Relaxed surfaces of SrIn2As2 (P63/mmc)

Miller indices refer to the conventional cell with roughly a = 4.3 Å, c = 18.2 Å. A slab's termination, or an adsorbate's site, needn't be the most stable one. Unless it was free, the lattice is the bulk crystal's, which may come from another functional.

A (10-10) slab (8 As, 8 In and 4 Sr atoms), relaxed in r2SCAN+rVV10:
20
Lattice="4.2289 0 0 0 18.1309 0 0 0 23.9455" pbc="T T F"
In 2.114 3.148 8.402
In 2.114 5.917 8.402
As 0 1.67 8.708
As 0 7.395 8.708
Sr 2.114 9.255 10.203
Sr 2.114 17.941 10.203
In 0 3.101 11.306
In 0 5.964 11.306
As 0 11.043 11.483
As 0 16.153 11.483
As 2.114 1.977 12.462
As 2.114 7.088 12.462
In 2.114 12.167 12.64
In 2.114 15.03 12.64
Sr 0 0.19 13.743
Sr 0 8.876 13.743
As 2.114 10.736 15.238
As 2.114 16.461 15.238
In 0 12.214 15.543
In 0 14.982 15.543

A (10-10) slab with C added as an adsorbate (16 As, 1 C, 16 In and 8 Sr atoms), relaxed in r2SCAN+rVV10 with the first 28 atoms held:
41
Lattice="8.4578 0 0 0 18.1309 0 0 0 23.9455" pbc="T T F"
In 2.114 3.148 7.152
In 6.343 3.148 7.152
In 2.114 5.917 7.152
In 6.343 5.917 7.152
As 0 1.67 7.458
As 4.229 1.67 7.458
As 0 7.395 7.458
As 4.229 7.395 7.458
Sr 2.114 9.255 8.953
Sr 6.343 9.255 8.953
Sr 2.114 17.941 8.953
Sr 6.343 17.941 8.953
In 0 3.101 10.056
In 4.229 3.101 10.056
In 0 5.964 10.056
In 4.229 5.964 10.056
As 0 11.043 10.233
As 4.229 11.043 10.233
As 0 16.153 10.233
As 4.229 16.153 10.233
As 2.114 1.977 11.212
As 6.343 1.977 11.212
As 2.114 7.088 11.212
As 6.343 7.088 11.212
In 2.114 12.167 11.39
In 6.343 12.167 11.39
In 2.114 15.03 11.39
In 6.343 15.03 11.39
Sr 4.23 0.172 12.507
Sr 8.456 0.172 12.507
Sr 4.309 8.854 12.484
Sr 8.376 8.852 12.483
As 2.11 10.57 13.792
As 2.113 16.414 13.924
As 6.343 16.411 13.94
As 6.342 10.882 14.048
In 0.003 14.91 14.276
In 4.224 14.911 14.275
In 0.019 12.188 14.989
In 4.203 12.188 14.977
C 2.111 11.521 15.402

A (10-10) slab with C added as an adsorbate (16 As, 1 C, 16 In and 8 Sr atoms), relaxed in r2SCAN+rVV10 with the first 28 atoms held:
41
Lattice="8.4578 0 0 0 18.1309 0 0 0 23.9455" pbc="T T F"
In 2.114 3.148 7.152
In 6.343 3.148 7.152
In 2.114 5.917 7.152
In 6.343 5.917 7.152
As 0 1.67 7.458
As 4.229 1.67 7.458
As 0 7.395 7.458
As 4.229 7.395 7.458
Sr 2.114 9.255 8.953
Sr 6.343 9.255 8.953
Sr 2.114 17.941 8.953
Sr 6.343 17.941 8.953
In 0 3.101 10.056
In 4.229 3.101 10.056
In 0 5.964 10.056
In 4.229 5.964 10.056
As 0 11.043 10.233
As 4.229 11.043 10.233
As 0 16.153 10.233
As 4.229 16.153 10.233
As 2.114 1.977 11.212
As 6.343 1.977 11.212
As 2.114 7.088 11.212
As 6.343 7.088 11.212
In 2.114 12.167 11.39
In 6.343 12.167 11.39
In 2.114 15.03 11.39
In 6.343 15.03 11.39
Sr 0.003 8.855 12.49
Sr 4.226 8.855 12.49
Sr 4.324 0.114 12.682
Sr 8.364 0.114 12.682
C 2.115 1.436 12.914
As 2.116 10.64 13.973
As 6.344 10.654 13.953
As 2.114 16.305 13.978
As 6.344 16.287 14.059
In 0.004 12.09 14.356
In 4.227 12.092 14.356
In 0.02 14.838 14.364
In 4.209 14.84 14.363

A (10-10) slab with C added as an adsorbate (16 As, 1 C, 16 In and 8 Sr atoms, net moment 2 μB), relaxed in r2SCAN+rVV10 with the first 28 atoms held:
41
Lattice="8.4578 0 0 0 18.1309 0 0 0 23.9455" pbc="T T F"
In 2.114 3.148 7.152
In 6.343 3.148 7.152
In 2.114 5.917 7.152
In 6.343 5.917 7.152
As 0 1.67 7.458
As 4.229 1.67 7.458
As 0 7.395 7.458
As 4.229 7.395 7.458
Sr 2.114 9.255 8.953
Sr 6.343 9.255 8.953
Sr 2.114 17.941 8.953
Sr 6.343 17.941 8.953
In 0 3.101 10.056
In 4.229 3.101 10.056
In 0 5.964 10.056
In 4.229 5.964 10.056
As 0 11.043 10.233
As 4.229 11.043 10.233
As 0 16.153 10.233
As 4.229 16.153 10.233
As 2.114 1.977 11.212
As 6.343 1.977 11.212
As 2.114 7.088 11.212
As 6.343 7.088 11.212
In 2.114 12.167 11.39
In 6.343 12.167 11.39
In 2.114 15.03 11.39
In 6.343 15.03 11.39
Sr 0.002 0.217 12.491
Sr 4.227 0.217 12.491
Sr 0.049 8.764 12.603
Sr 4.178 8.762 12.604
As 6.341 10.719 13.929
As 2.113 16.464 13.937
As 6.343 16.514 13.957
In 4.286 12.277 14.122
In 8.397 12.274 14.132
C 2.112 9.154 14.223
In 4.244 15.03 14.304
In 8.441 15.028 14.306
As 2.115 10.884 14.805

A (10-10) slab (16 As, 16 In and 8 Sr atoms), relaxed in r2SCAN+rVV10 with the first 28 atoms held:
40
Lattice="8.4578 0 0 0 18.1309 0 0 0 23.9455" pbc="T T F"
In 2.114 3.148 7.152
In 6.343 3.148 7.152
In 2.114 5.917 7.152
In 6.343 5.917 7.152
As 0 1.67 7.458
As 4.229 1.67 7.458
As 0 7.395 7.458
As 4.229 7.395 7.458
Sr 2.114 9.255 8.953
Sr 6.343 9.255 8.953
Sr 2.114 17.941 8.953
Sr 6.343 17.941 8.953
In 0 3.101 10.056
In 4.229 3.101 10.056
In 0 5.964 10.056
In 4.229 5.964 10.056
As 0 11.043 10.233
As 4.229 11.043 10.233
As 0 16.153 10.233
As 4.229 16.153 10.233
As 2.114 1.977 11.212
As 6.343 1.977 11.212
As 2.114 7.088 11.212
As 6.343 7.088 11.212
In 2.114 12.167 11.39
In 6.343 12.167 11.39
In 2.114 15.03 11.39
In 6.343 15.03 11.39
Sr 0 0.193 12.491
Sr 4.229 0.193 12.491
Sr 0 8.871 12.491
Sr 4.229 8.871 12.491
As 2.115 10.741 13.973
As 6.343 10.741 13.973
As 2.114 16.457 13.975
As 6.343 16.459 13.977
In 0 12.215 14.298
In 4.228 12.215 14.3
In 4.23 14.982 14.299
In 8.457 14.981 14.297
